Relaxed structures: R-3m MoB2(10-14) on Fm-3m K2S(111)

6 cells of MoB2(10-14) on 6 of K2S(111), with [1-210] along [1-21]; the film is strained by +0.3% and −0.1% in the plane and +0.1% along its normal. The learned potential PET-MAD placed the film on the substrate, for up to three pairs of terminations. DFT then relaxed up to 6 Å on each side of the interface, with the rest of the substrate held and the rest of the film rigid, and the same atoms of each slab alone.

The interface (120 B, 60 K, 60 Mo and 30 S atoms), relaxed in r2SCAN+rVV10:
270
Lattice="0 9.0208 0 -15.6245 0 0 0 0 46.08" pbc="T T F"
K -13.017 1.509 6.989
K -7.809 1.509 6.989
K -2.6 1.509 6.989
K -15.621 6.019 6.989
K -10.413 6.019 6.989
K -5.205 6.019 6.989
S -15.618 3.012 8.041
S -10.41 3.012 8.041
S -5.202 3.012 8.041
S -13.014 7.523 8.041
S -7.806 7.523 8.041
S -2.598 7.523 8.041
K -15.614 0.009 9.122
K -10.406 0.009 9.122
K -5.197 0.009 9.122
K -13.01 4.52 9.122
K -7.802 4.52 9.122
K -2.593 4.52 9.122
K -10.421 3.005 11.242
K -5.213 3.005 11.242
K -0.004 3.005 11.242
K -13.025 7.516 11.242
K -7.816 7.516 11.242
K -2.608 7.516 11.242
S -10.416 0 12.284
S -5.208 0 12.284
S 0 0 12.284
S -13.02 4.51 12.284
S -7.812 4.51 12.284
S -2.604 4.51 12.284
K -13.02 1.503 13.347
K -7.812 1.503 13.347
K -2.604 1.503 13.347
K -10.416 6.014 13.347
K -5.208 6.014 13.347
K 0 6.014 13.347
K -10.416 0 15.473
K -5.208 0 15.473
K 0 0 15.473
K -13.02 4.51 15.473
K -7.812 4.51 15.473
K -2.604 4.51 15.473
S -13.02 1.503 16.536
S -7.812 1.503 16.536
S -2.604 1.503 16.536
S -10.416 6.014 16.536
S -5.208 6.014 16.536
S 0 6.014 16.536
K -10.416 3.007 17.599
K -5.208 3.007 17.599
K 0 3.007 17.599
K -13.02 7.517 17.599
K -7.812 7.517 17.599
K -2.604 7.517 17.599
K -13.02 1.503 19.725
K -7.812 1.503 19.725
K -2.604 1.503 19.725
K -10.416 6.014 19.725
K -5.208 6.014 19.725
K 0 6.014 19.725
S -10.416 3.007 20.788
S -5.208 3.007 20.788
S 0 3.007 20.788
S -13.02 7.517 20.788
S -7.812 7.517 20.788
S -2.604 7.517 20.788
K -10.414 0.069 21.65
K -2.606 4.524 21.671
K -5.147 0.024 21.771
K -0.062 0.047 21.77
K -12.893 4.4 21.912
K -7.931 4.437 21.915
K -13.346 7.401 23.873
K -5.202 3.105 24.025
K -7.547 7.512 23.977
K -0.008 3.154 24.052
K -2.563 7.378 24.23
S -5.097 0.062 24.804
S -0.034 0.073 24.811
S -12.996 4.531 24.972
S -7.784 4.546 24.97
K -10.361 2.804 25.4
K -10.38 6.023 25.969
K -2.58 1.411 26.051
S -2.505 4.637 26.204
K -5.485 6.238 26.434
K -15.255 6.287 26.551
K -6.824 1.792 26.749
K -14.006 1.85 26.729
S -9.445 0.001 27.207
B -8.674 0.023 28.948
B -4.4 3.027 28.947
Mo -2.654 4.538 28.879
B -12.264 0.036 28.99
B -4.394 0.033 28.969
Mo -10.469 1.523 29.035
B -12.19 3.041 28.977
B -12.196 6.04 28.959
B -4.367 6.049 29.02
B -0.938 0.032 29.094
Mo -2.653 1.52 29.139
B -8.749 3.033 29.106
B -0.915 3.023 29.083
Mo -10.463 4.537 29.124
B -8.758 6.053 29.119
Mo -10.48 7.566 29.065
Mo -2.655 7.57 29.107
B -0.959 6.049 29.176
B -12.762 7.538 29.447
B -12.722 1.544 29.537
B -4.929 1.535 29.494
B -12.742 4.542 29.511
B -4.907 4.537 29.469
B -4.92 7.549 29.499
B -8.385 1.515 29.845
B -0.55 1.531 29.834
B -8.357 4.541 29.814
B -0.583 4.528 29.814
B -0.558 7.558 29.839
Mo -14.406 0.028 29.947
Mo -6.566 0.023 29.944
B -8.39 7.564 29.859
Mo -14.423 3.04 29.957
Mo -6.59 3.041 29.95
Mo -14.42 6.045 29.963
Mo -6.592 6.048 29.95
B -9.796 1.537 31.186
B -1.986 1.531 31.225
B -9.808 4.542 31.227
B -1.983 4.54 31.188
B -9.8 7.546 31.196
B -1.988 7.554 31.219
Mo -11.613 0.03 31.269
Mo -3.79 0.026 31.288
B -13.387 1.536 31.31
B -5.572 1.534 31.303
Mo -3.795 3.047 31.265
Mo -11.621 3.054 31.299
B -13.397 4.542 31.308
B -5.563 4.54 31.299
Mo -11.621 6.03 31.302
Mo -3.796 6.036 31.274
B -13.384 7.545 31.303
B -5.569 7.547 31.309
B -13.779 0.029 32.105
B -5.971 0.03 32.103
B -13.786 3.038 32.112
B -5.965 3.039 32.102
B -13.789 6.045 32.109
B -5.965 6.041 32.103
Mo -15.602 1.535 32.228
Mo -7.802 1.529 32.2
Mo -7.792 4.542 32.231
Mo 0.001 4.538 32.211
Mo -15.605 7.546 32.227
Mo -7.801 7.551 32.209
B -9.611 0.032 32.254
B -1.801 0.031 32.268
B -9.613 3.037 32.257
B -1.799 3.042 32.254
B -9.614 6.046 32.261
B -1.796 6.04 32.257
B -10.958 0.034 33.516
B -3.149 0.034 33.518
B -10.96 3.037 33.517
B -3.147 3.042 33.515
B -10.961 6.048 33.517
B -3.146 6.046 33.519
Mo -12.769 1.534 33.593
Mo -4.961 1.537 33.587
Mo -12.775 4.541 33.594
Mo -4.953 4.54 33.585
Mo -12.769 7.547 33.59
Mo -4.96 7.544 33.589
B -14.583 0.028 33.668
B -6.775 0.029 33.662
B -14.588 3.037 33.667
B -6.773 3.034 33.664
B -14.588 6.041 33.666
B -6.772 6.044 33.665
Mo -8.979 0.032 34.516
Mo -1.167 0.032 34.516
B -14.96 1.531 34.458
B -7.147 1.531 34.458
Mo -8.979 3.039 34.516
Mo -1.167 3.039 34.516
B -14.96 4.538 34.458
B -7.147 4.538 34.458
Mo -8.979 6.046 34.516
Mo -1.167 6.046 34.516
B -14.96 7.545 34.458
B -7.147 7.545 34.458
B -10.79 1.539 34.584
B -2.978 1.539 34.584
B -10.79 4.546 34.584
B -2.978 4.546 34.584
B -10.79 7.553 34.584
B -2.978 7.553 34.584
B -12.165 1.531 35.844
B -4.352 1.531 35.844
B -12.165 4.538 35.844
B -4.352 4.538 35.844
B -12.165 7.545 35.844
B -4.352 7.545 35.844
Mo -13.97 0.025 35.908
Mo -6.158 0.025 35.908
Mo -13.97 3.032 35.908
Mo -6.158 3.032 35.908
Mo -13.97 6.039 35.908
Mo -6.158 6.039 35.908
B -7.995 1.532 36
B -0.182 1.532 36
B -7.995 4.539 36
B -0.182 4.539 36
B -7.995 7.546 36
B -0.182 7.546 36
B -8.354 0.028 36.806
B -0.542 0.028 36.806
Mo -10.161 1.531 36.838
Mo -2.349 1.531 36.838
B -8.354 3.035 36.806
B -0.542 3.035 36.806
Mo -10.161 4.538 36.838
Mo -2.349 4.538 36.838
B -8.354 6.042 36.806
B -0.542 6.042 36.806
Mo -10.161 7.545 36.838
Mo -2.349 7.545 36.838
B -11.951 0.027 36.89
B -4.139 0.027 36.89
B -11.951 3.034 36.89
B -4.139 3.034 36.89
B -11.951 6.041 36.89
B -4.139 6.041 36.89
Mo -15.129 1.528 38.169
Mo -7.317 1.528 38.169
Mo -15.129 4.535 38.169
Mo -7.317 4.535 38.169
Mo -15.129 7.542 38.169
Mo -7.317 7.542 38.169
B -13.377 0.027 38.306
B -5.565 0.027 38.306
B -13.377 3.034 38.306
B -5.565 3.034 38.306
B -13.377 6.04 38.306
B -5.565 6.04 38.306
B -9.012 0.025 38.554
B -1.199 0.025 38.554
B -9.012 3.032 38.554
B -1.199 3.032 38.554
B -9.012 6.039 38.554
B -1.199 6.039 38.554
B -12.943 1.531 38.95
B -5.131 1.531 38.95
B -12.943 4.538 38.95
B -5.131 4.538 38.95
B -12.943 7.545 38.95
B -5.131 7.545 38.95
Mo -11.235 0.027 39.023
Mo -3.423 0.027 39.023
Mo -11.235 3.034 39.023
Mo -3.423 3.034 39.023
Mo -11.235 6.041 39.023
Mo -3.423 6.041 39.023
B -9.52 1.529 39.117
B -1.708 1.529 39.117
B -9.52 4.536 39.117
B -1.708 4.536 39.117
B -9.52 7.543 39.117
B -1.708 7.543 39.117

The strained slab of R-3m MoB2(10-14) alone (120 B and 60 Mo atoms), relaxed in r2SCAN+rVV10:
180
Lattice="0 9.0208 0 -15.6245 0 0 0 0 24" pbc="T T F"
B -12.193 0.032 6.921
B -4.381 0.032 6.921
B -12.193 3.039 6.921
B -4.381 3.039 6.921
B -12.193 6.046 6.921
B -4.381 6.046 6.921
Mo -10.465 1.535 7.039
Mo -2.652 1.535 7.039
Mo -10.465 4.542 7.039
Mo -2.652 4.543 7.039
Mo -10.465 7.549 7.039
Mo -2.652 7.549 7.039
B -8.78 0.032 7.084
B -0.968 0.032 7.084
B -8.78 3.039 7.084
B -0.968 3.039 7.084
B -8.78 6.046 7.084
B -0.968 6.046 7.084
B -12.725 1.535 7.435
B -4.913 1.535 7.434
B -12.725 4.542 7.434
B -4.913 4.542 7.434
B -12.725 7.549 7.434
B -4.913 7.549 7.434
B -8.356 1.535 7.759
B -0.544 1.536 7.759
B -8.356 4.543 7.759
B -0.544 4.543 7.759
B -8.356 7.549 7.76
B -0.544 7.549 7.759
Mo -14.389 0.032 7.881
Mo -6.576 0.032 7.881
Mo -14.389 3.039 7.881
Mo -6.576 3.039 7.881
Mo -14.389 6.046 7.881
Mo -6.576 6.046 7.881
Mo -11.594 0.032 9.227
Mo -3.781 0.032 9.227
B -13.378 1.535 9.243
B -9.787 1.536 9.154
B -5.566 1.535 9.243
B -1.975 1.536 9.154
Mo -11.594 3.039 9.227
Mo -3.781 3.039 9.227
B -13.378 4.542 9.243
B -9.787 4.543 9.154
B -5.566 4.542 9.243
B -1.975 4.543 9.154
Mo -11.594 6.046 9.227
Mo -3.781 6.046 9.227
B -13.378 7.549 9.243
B -9.787 7.549 9.154
B -5.566 7.549 9.243
B -1.975 7.549 9.154
B -13.769 0.031 10.046
B -5.957 0.031 10.046
B -13.769 3.038 10.046
B -5.957 3.038 10.046
B -13.769 6.045 10.046
B -5.957 6.045 10.046
B -9.597 0.032 10.203
B -1.785 0.032 10.203
Mo -15.591 1.535 10.164
Mo -7.779 1.535 10.164
B -9.597 3.039 10.203
B -1.785 3.039 10.203
Mo -15.591 4.542 10.164
Mo -7.779 4.542 10.164
B -9.597 6.046 10.203
B -1.785 6.046 10.203
Mo -15.591 7.548 10.164
Mo -7.779 7.548 10.164
B -10.949 0.034 11.461
B -3.137 0.034 11.461
Mo -12.762 1.535 11.531
Mo -4.949 1.535 11.531
B -10.949 3.041 11.461
B -3.137 3.041 11.461
Mo -12.762 4.542 11.531
Mo -4.949 4.542 11.531
B -10.949 6.048 11.461
B -3.137 6.048 11.461
Mo -12.762 7.549 11.531
Mo -4.949 7.549 11.531
B -14.573 0.03 11.608
B -6.76 0.03 11.608
B -14.573 3.037 11.608
B -6.76 3.037 11.608
B -14.573 6.044 11.608
B -6.76 6.044 11.608
B -14.949 1.532 12.402
B -7.137 1.532 12.402
B -14.949 4.539 12.402
B -7.137 4.539 12.402
B -14.949 7.546 12.402
B -7.137 7.546 12.402
Mo -8.968 0.034 12.459
Mo -1.156 0.034 12.459
B -10.78 1.54 12.527
B -2.967 1.54 12.527
Mo -8.968 3.041 12.459
Mo -1.156 3.041 12.459
B -10.78 4.547 12.527
B -2.967 4.547 12.527
Mo -8.968 6.048 12.459
Mo -1.156 6.048 12.459
B -10.78 7.554 12.527
B -2.967 7.554 12.527
B -12.154 1.532 13.787
B -4.342 1.532 13.787
B -12.154 4.539 13.787
B -4.342 4.539 13.787
B -12.154 7.546 13.787
B -4.342 7.546 13.787
Mo -13.96 0.026 13.852
Mo -6.147 0.026 13.852
B -7.984 1.533 13.943
B -0.172 1.533 13.943
Mo -13.96 3.033 13.852
Mo -6.147 3.033 13.852
B -7.984 4.54 13.943
B -0.172 4.54 13.943
Mo -13.96 6.04 13.852
Mo -6.147 6.04 13.852
B -7.984 7.547 13.943
B -0.172 7.547 13.943
B -8.343 0.029 14.75
B -0.531 0.029 14.75
B -8.343 3.036 14.75
B -0.531 3.036 14.75
B -8.343 6.043 14.75
B -0.531 6.043 14.75
B -11.94 0.028 14.833
B -4.128 0.028 14.833
Mo -10.151 1.533 14.781
Mo -2.339 1.533 14.781
B -11.94 3.035 14.833
B -4.128 3.035 14.833
Mo -10.151 4.54 14.781
Mo -2.339 4.54 14.781
B -11.94 6.042 14.833
B -4.128 6.042 14.833
Mo -10.151 7.546 14.781
Mo -2.339 7.546 14.781
Mo -15.119 1.53 16.113
Mo -7.307 1.53 16.113
Mo -15.119 4.537 16.113
Mo -7.307 4.537 16.113
Mo -15.119 7.543 16.113
Mo -7.307 7.543 16.113
B -13.367 0.028 16.25
B -5.554 0.028 16.25
B -13.367 3.035 16.25
B -5.554 3.035 16.25
B -13.367 6.042 16.25
B -5.554 6.042 16.25
B -9.001 0.026 16.498
B -1.189 0.026 16.498
B -9.001 3.033 16.498
B -1.189 3.033 16.498
B -9.001 6.04 16.498
B -1.189 6.04 16.498
B -12.933 1.532 16.893
B -5.121 1.532 16.893
B -12.933 4.539 16.893
B -5.121 4.539 16.893
B -12.933 7.546 16.893
B -5.121 7.546 16.893
Mo -11.225 0.028 16.966
Mo -3.412 0.028 16.966
Mo -11.225 3.035 16.966
Mo -3.412 3.035 16.966
Mo -11.225 6.042 16.966
Mo -3.412 6.042 16.966
B -9.509 1.53 17.06
B -1.697 1.53 17.06
B -9.509 4.537 17.06
B -1.697 4.537 17.06
B -9.509 7.544 17.06
B -1.697 7.544 17.06
